Relaxed structures from a DFT study of HfCp2Me2 adsorbed on bare β-Mo2N(001)

They can include metastable forms and reference structures, such as a clean host or a free molecule. Learned potentials proposed many of the starting structures, and made any amorphous part.

A slab (C12H16HfMo64N32), relaxed in r2SCAN+rVV10 with the first 48 atoms held:
125
Lattice="12.0144 0 0 0 12.0144 0 0 0 27" pbc="T T F"
Mo 3.004 0 5
Mo 9.011 0 5
Mo 0 3.004 5
Mo 6.007 3.004 5
Mo 3.004 6.007 5
Mo 9.011 6.007 5
Mo 0 9.011 5
Mo 6.007 9.011 5
N 4.505 1.502 5.111
N 10.513 1.502 5.111
N 1.502 4.505 5.111
N 7.509 4.505 5.111
N 4.505 7.509 5.111
N 10.513 7.509 5.111
N 1.502 10.513 5.111
N 7.509 10.513 5.111
Mo 0 0 5.221
Mo 6.007 0 5.221
Mo 3.004 3.004 5.221
Mo 9.011 3.004 5.221
Mo 0 6.007 5.221
Mo 6.007 6.007 5.221
Mo 3.004 9.011 5.221
Mo 9.011 9.011 5.221
Mo 1.502 1.502 6.975
Mo 7.509 1.502 6.975
Mo 4.505 4.505 6.975
Mo 10.513 4.505 6.975
Mo 1.502 7.509 6.975
Mo 7.509 7.509 6.975
Mo 4.505 10.513 6.975
Mo 10.513 10.513 6.975
N 3.004 0 7.085
N 9.011 0 7.085
N 0 3.004 7.085
N 6.007 3.004 7.085
N 3.004 6.007 7.085
N 9.011 6.007 7.085
N 0 9.011 7.085
N 6.007 9.011 7.085
Mo 4.505 1.502 7.196
Mo 10.513 1.502 7.196
Mo 1.502 4.505 7.196
Mo 7.509 4.505 7.196
Mo 4.505 7.509 7.196
Mo 10.513 7.509 7.196
Mo 1.502 10.513 7.196
Mo 7.509 10.513 7.196
N 4.51 10.505 9.043
N 10.535 10.529 9.046
N 1.479 1.488 9.054
N 7.503 1.494 9.064
Mo 8.984 3.022 9.133
N 4.495 4.488 9.081
N 10.518 4.512 9.057
N 1.503 7.519 9.058
N 7.525 7.511 9.078
Mo 3.02 9.002 9.146
Mo 2.968 2.962 9.191
Mo 6.006 6.005 9.177
Mo 11.999 6.034 9.184
Mo 9.037 9.044 9.167
Mo 5.998 11.992 9.187
Mo 3.007 0.015 9.273
Mo 0.019 3.008 9.308
Mo 6.041 3.04 9.289
Mo 3.018 6.011 9.29
Mo 9.029 6.008 9.307
Mo 6.015 8.998 9.293
Mo 11.995 8.979 9.314
Mo 0.005 12.011 9.267
Mo 8.984 11.978 9.287
Mo 1.513 4.53 10.95
Mo 4.48 1.477 11
Mo 7.534 1.482 11.041
Mo 10.527 1.562 11.041
Mo 10.54 4.443 11.04
Mo 7.49 4.509 10.958
Mo 1.498 7.427 11.045
Mo 4.515 7.496 10.968
Mo 10.518 7.518 10.967
Mo 7.497 10.514 10.972
Mo 4.547 4.554 11.065
Mo 7.46 7.48 11.058
Mo 10.43 10.404 11.144
Mo 1.594 10.572 11.123
Mo 4.463 10.573 11.073
Mo 1.706 1.452 11.205
N 6.034 0.004 11.338
N 8.94 3.041 11.277
N 3.026 3.142 11.338
N 3.029 8.895 11.266
N 8.914 8.96 11.315
N 11.994 0.002 11.376
N 6.017 6.006 11.399
N 11.971 5.991 11.365
C 3.131 0.737 12.821
H 11.723 3.177 12.777
H 11.738 8.824 12.821
C 3.13 11.281 12.785
H 4.081 1.296 13.068
C 10.988 2.436 13.139
H 4.056 10.699 13.105
C 10.998 9.549 13.201
C 1.884 1.188 13.435
C 1.867 10.82 13.351
Hf 10.942 0.002 13.479
H 10.113 2.942 13.546
H 10.141 9.012 13.611
H 1.833 9.846 13.833
H 1.863 2.127 13.981
H 11.562 2.063 14.016
C 1.17 11.991 14.016
H 8.13 1.41 14.079
H 11.559 9.938 14.078
H 8.051 10.729 14.067
C 8.794 0.747 14.618
C 8.751 11.345 14.612
H 1.32 11.95 15.106
C 9.83 1.145 15.491
C 9.764 10.883 15.479
H 10.105 2.16 15.726
H 9.982 9.852 15.702
C 10.453 12 16.001
H 11.275 11.973 16.699

A slab (C12H16HfMo64N32), relaxed in r2SCAN+rVV10 with the first 48 atoms held:
125
Lattice="12.0144 0 0 0 12.0144 0 0 0 27" pbc="T T F"
Mo 3.004 0 5
Mo 9.011 0 5
Mo 0 3.004 5
Mo 6.007 3.004 5
Mo 3.004 6.007 5
Mo 9.011 6.007 5
Mo 0 9.011 5
Mo 6.007 9.011 5
N 4.505 1.502 5.111
N 10.513 1.502 5.111
N 1.502 4.505 5.111
N 7.509 4.505 5.111
N 4.505 7.509 5.111
N 10.513 7.509 5.111
N 1.502 10.513 5.111
N 7.509 10.513 5.111
Mo 0 0 5.221
Mo 6.007 0 5.221
Mo 3.004 3.004 5.221
Mo 9.011 3.004 5.221
Mo 0 6.007 5.221
Mo 6.007 6.007 5.221
Mo 3.004 9.011 5.221
Mo 9.011 9.011 5.221
Mo 1.502 1.502 6.975
Mo 7.509 1.502 6.975
Mo 4.505 4.505 6.975
Mo 10.513 4.505 6.975
Mo 1.502 7.509 6.975
Mo 7.509 7.509 6.975
Mo 4.505 10.513 6.975
Mo 10.513 10.513 6.975
N 3.004 0 7.085
N 9.011 0 7.085
N 0 3.004 7.085
N 6.007 3.004 7.085
N 3.004 6.007 7.085
N 9.011 6.007 7.085
N 0 9.011 7.085
N 6.007 9.011 7.085
Mo 4.505 1.502 7.196
Mo 10.513 1.502 7.196
Mo 1.502 4.505 7.196
Mo 7.509 4.505 7.196
Mo 4.505 7.509 7.196
Mo 10.513 7.509 7.196
Mo 1.502 10.513 7.196
Mo 7.509 10.513 7.196
N 4.503 10.512 9.048
N 1.495 1.499 9.076
N 7.5 1.486 9.055
Mo 9.008 3.004 9.135
N 4.504 4.492 9.065
N 10.511 4.521 9.057
N 1.508 7.52 9.069
N 7.506 7.507 9.075
N 10.522 10.511 9.067
Mo 12.013 0.023 9.188
Mo 2.994 2.981 9.163
Mo 5.995 6.007 9.176
Mo 11.992 6.023 9.191
Mo 3.013 9.043 9.174
Mo 9.01 9.012 9.173
Mo 5.971 11.993 9.19
Mo 6.036 3.025 9.289
Mo 12 2.979 9.291
Mo 3.002 6 9.287
Mo 9.02 5.998 9.31
Mo 6.018 9.013 9.32
Mo 11.99 8.979 9.3
Mo 3.008 12.004 9.298
Mo 8.979 11.976 9.276
Mo 1.518 4.524 10.943
Mo 4.499 1.513 11.044
Mo 7.537 1.495 11.032
Mo 7.486 4.519 10.956
Mo 4.551 4.556 11.048
Mo 4.498 7.5 10.955
Mo 10.518 7.52 10.977
Mo 7.532 10.517 10.966
Mo 10.48 10.488 11.049
Mo 1.583 1.384 11.11
Mo 10.573 1.637 11.053
Mo 10.591 4.377 11.098
Mo 1.489 7.424 11.053
Mo 7.51 7.505 11.056
Mo 1.506 10.511 11.052
Mo 4.464 10.567 11.177
N 11.96 0.013 11.302
N 8.916 3.042 11.262
N 2.974 3.061 11.266
N 3.007 8.945 11.274
N 6.062 12.005 11.303
N 6.014 6.039 11.387
N 11.976 5.995 11.369
N 9.002 8.996 11.38
H 5.187 2.441 12.727
H 0.557 9.764 12.697
C 11.006 2.693 13.007
H 10.863 3.807 13.156
H 11.988 2.497 13.448
H 4.738 9.052 13.389
C 4.896 10.136 13.398
H 5.975 10.318 13.386
C 4.6 1.829 13.469
C 1.173 10.331 13.454
Hf 3.095 11.882 13.566
H 10.225 2.292 13.665
H 2.74 3.049 13.723
H 11.938 0.143 13.79
C 3.406 2.299 14.117
H 2.62 8.762 14.06
H 6.175 0.428 14.163
C 0.687 11.488 14.153
C 2.091 9.669 14.31
C 5.247 0.94 14.366
H 4.609 10.419 14.428
C 3.325 1.668 15.365
C 1.338 11.534 15.393
C 4.447 0.802 15.511
C 2.233 10.43 15.481
H 2.558 1.837 16.101
H 1.167 0.25 16.166
H 2.869 10.192 16.321
H 4.665 0.187 16.371

A slab (C12H16HfMo64N32), relaxed in rev-vdW-DF2 with the first 48 atoms held:
125
Lattice="12.0456 0 0 0 12.0456 0 0 0 27.0702" pbc="T T F"
Mo 3.012 0 5.013
Mo 9.034 0 5.013
Mo 0 3.012 5.013
Mo 6.023 3.012 5.013
Mo 3.012 6.023 5.013
Mo 9.034 6.023 5.013
Mo 0 9.034 5.013
Mo 6.023 9.034 5.013
N 4.517 1.506 5.124
N 10.54 1.506 5.124
N 1.506 4.517 5.124
N 7.529 4.517 5.124
N 4.517 7.529 5.124
N 10.54 7.529 5.124
N 1.506 10.54 5.124
N 7.529 10.54 5.124
Mo 0 0 5.235
Mo 6.023 0 5.235
Mo 3.012 3.012 5.235
Mo 9.034 3.012 5.235
Mo 0 6.023 5.235
Mo 6.023 6.023 5.235
Mo 3.012 9.034 5.235
Mo 9.034 9.034 5.235
Mo 1.506 1.506 6.993
Mo 7.529 1.506 6.993
Mo 4.517 4.517 6.993
Mo 10.54 4.517 6.993
Mo 1.506 7.529 6.993
Mo 7.529 7.529 6.993
Mo 4.517 10.54 6.993
Mo 10.54 10.54 6.993
N 3.012 0 7.103
N 9.034 0 7.103
N 0 3.012 7.103
N 6.023 3.012 7.103
N 3.012 6.023 7.103
N 9.034 6.023 7.103
N 0 9.034 7.103
N 6.023 9.034 7.103
Mo 4.517 1.506 7.215
Mo 10.54 1.506 7.215
Mo 1.506 4.517 7.215
Mo 7.529 4.517 7.215
Mo 4.517 7.529 7.215
Mo 10.54 7.529 7.215
Mo 1.506 10.54 7.215
Mo 7.529 10.54 7.215
N 1.484 1.49 9.078
N 7.524 1.497 9.089
N 4.508 4.501 9.105
N 10.545 4.519 9.083
N 1.506 7.535 9.087
N 7.542 7.528 9.103
N 4.521 10.533 9.069
N 10.561 10.553 9.069
Mo 2.981 2.974 9.211
Mo 9.011 3.025 9.16
Mo 6.02 6.022 9.199
Mo 12.031 6.043 9.205
Mo 3.024 9.029 9.179
Mo 9.056 9.062 9.187
Mo 6.013 12.03 9.21
Mo 3.014 0.014 9.291
Mo 0.023 3.014 9.325
Mo 6.05 3.04 9.307
Mo 3.022 6.024 9.312
Mo 9.054 6.026 9.325
Mo 6.03 9.022 9.312
Mo 12.033 9.01 9.328
Mo 0.003 12.043 9.303
Mo 9.012 12.011 9.304
Mo 4.491 1.48 11.04
Mo 1.516 4.545 10.991
Mo 7.511 4.521 10.997
Mo 4.531 7.515 11.008
Mo 10.545 7.537 11.003
Mo 7.516 10.54 11.01
Mo 7.551 1.487 11.075
Mo 10.552 1.571 11.081
Mo 10.566 4.47 11.074
Mo 4.56 4.561 11.096
Mo 1.502 7.458 11.079
Mo 7.486 7.498 11.091
Mo 4.474 10.589 11.106
Mo 1.692 1.457 11.227
Mo 10.471 10.437 11.172
Mo 1.596 10.595 11.16
N 8.967 3.049 11.301
N 3.036 8.923 11.301
N 8.946 8.99 11.332
N 6.045 0.002 11.358
N 12.023 0.001 11.415
N 3.029 3.141 11.352
N 6.034 6.021 11.417
N 12.006 6.014 11.384
C 3.137 0.741 12.845
H 11.768 3.199 12.808
C 3.137 11.311 12.816
H 11.763 8.834 12.853
H 4.095 1.307 13.096
H 4.072 10.73 13.141
C 11.02 2.458 13.17
C 11.027 9.577 13.23
C 1.879 10.851 13.403
Hf 10.974 0.011 13.514
C 1.897 1.19 13.479
H 10.137 2.973 13.57
H 10.164 9.049 13.661
H 1.842 9.871 13.889
H 1.87 2.143 14.014
H 8.044 1.242 14.066
H 11.588 2.08 14.061
H 11.606 9.981 14.098
C 1.186 12.027 14.061
H 8.194 10.585 14.164
C 8.77 0.657 14.63
C 8.846 11.284 14.685
H 1.307 11.99 15.162
C 9.774 1.178 15.483
C 9.898 10.943 15.571
H 9.963 2.229 15.677
H 10.202 9.937 15.844
C 10.495 0.094 16.041
H 11.322 0.167 16.743

A slab (C12H16HfMo64N32), relaxed in vdW-DF2 with the first 48 atoms held:
125
Lattice="12.3616 0 0 0 12.3616 0 0 0 27.7803" pbc="T T F"
Mo 3.091 0 5.144
Mo 9.271 0 5.144
Mo 0 3.091 5.144
Mo 6.181 3.091 5.144
Mo 3.091 6.181 5.144
Mo 9.271 6.181 5.144
Mo 0 9.271 5.144
Mo 6.181 9.271 5.144
N 4.635 1.545 5.259
N 10.817 1.545 5.259
N 1.545 4.635 5.259
N 7.726 4.635 5.259
N 4.635 7.726 5.259
N 10.817 7.726 5.259
N 1.545 10.817 5.259
N 7.726 10.817 5.259
Mo 0 0 5.372
Mo 6.181 0 5.372
Mo 3.091 3.091 5.372
Mo 9.271 3.091 5.372
Mo 0 6.181 5.372
Mo 6.181 6.181 5.372
Mo 3.091 9.271 5.372
Mo 9.271 9.271 5.372
Mo 1.545 1.545 7.177
Mo 7.726 1.545 7.177
Mo 4.635 4.635 7.177
Mo 10.817 4.635 7.177
Mo 1.545 7.726 7.177
Mo 7.726 7.726 7.177
Mo 4.635 10.817 7.177
Mo 10.817 10.817 7.177
N 3.091 0 7.29
N 9.271 0 7.29
N 0 3.091 7.29
N 6.181 3.091 7.29
N 3.091 6.181 7.29
N 9.271 6.181 7.29
N 0 9.271 7.29
N 6.181 9.271 7.29
Mo 4.635 1.545 7.404
Mo 10.817 1.545 7.404
Mo 1.545 4.635 7.404
Mo 7.726 4.635 7.404
Mo 4.635 7.726 7.404
Mo 10.817 7.726 7.404
Mo 1.545 10.817 7.404
Mo 7.726 10.817 7.404
N 1.509 1.523 9.34
N 7.72 1.532 9.342
N 10.825 4.635 9.329
N 1.545 7.741 9.333
N 4.639 10.807 9.315
N 10.845 10.841 9.331
Mo 9.248 3.105 9.411
N 4.621 4.613 9.36
Mo 6.179 6.18 9.445
Mo 12.352 6.208 9.444
N 7.741 7.734 9.357
Mo 3.101 9.263 9.416
Mo 9.299 9.314 9.442
Mo 3.051 3.042 9.47
Mo 6.169 12.339 9.463
Mo 3.09 0.014 9.567
Mo 0.024 3.091 9.624
Mo 6.22 3.133 9.591
Mo 3.109 6.187 9.592
Mo 9.282 6.18 9.601
Mo 12.339 9.241 9.622
Mo 6.184 9.258 9.598
Mo 9.248 12.322 9.6
Mo -0.001 12.358 9.596
Mo 4.626 1.531 11.324
Mo 7.71 4.634 11.302
Mo 1.559 4.662 11.29
Mo 4.635 7.715 11.312
Mo 10.806 7.711 11.287
Mo 7.712 10.815 11.314
Mo 7.763 1.538 11.378
Mo 10.828 1.606 11.411
Mo 10.838 4.611 11.365
Mo 4.691 4.699 11.403
Mo 1.524 7.632 11.38
Mo 7.672 7.693 11.397
Mo 4.601 10.899 11.399
Mo 1.787 1.506 11.547
Mo 10.726 10.682 11.502
Mo 1.656 10.878 11.468
N 9.213 3.143 11.616
N 3.12 9.15 11.58
N 6.221 0.018 11.667
N 3.129 3.252 11.669
N 6.2 6.184 11.728
N 12.312 6.166 11.696
N 9.167 9.206 11.65
N 12.341 12.36 11.752
H 12.023 3.198 13.218
C 3.222 11.622 13.248
C 3.217 0.741 13.298
H 12.025 9.071 13.252
H 4.157 1.304 13.497
H 4.152 11.048 13.507
C 11.318 2.466 13.622
C 11.324 9.814 13.645
C 1.966 11.149 13.806
C 1.974 1.181 13.898
Hf 11.283 12.345 13.894
H 10.429 2.972 13.993
H 10.456 9.302 14.062
H 1.908 10.168 14.264
H 1.91 2.134 14.41
C 1.224 12.324 14.435
H 11.875 2.117 14.512
H 11.897 10.203 14.507
H 8.303 1.196 14.567
H 8.464 10.866 14.656
C 9.032 0.62 15.119
C 9.115 11.559 15.167
H 1.301 12.284 15.532
C 10.039 1.144 15.97
C 10.178 11.218 16.047
H 10.223 2.187 16.166
H 10.484 10.22 16.312
C 10.77 0.058 16.521
H 11.592 0.131 17.217
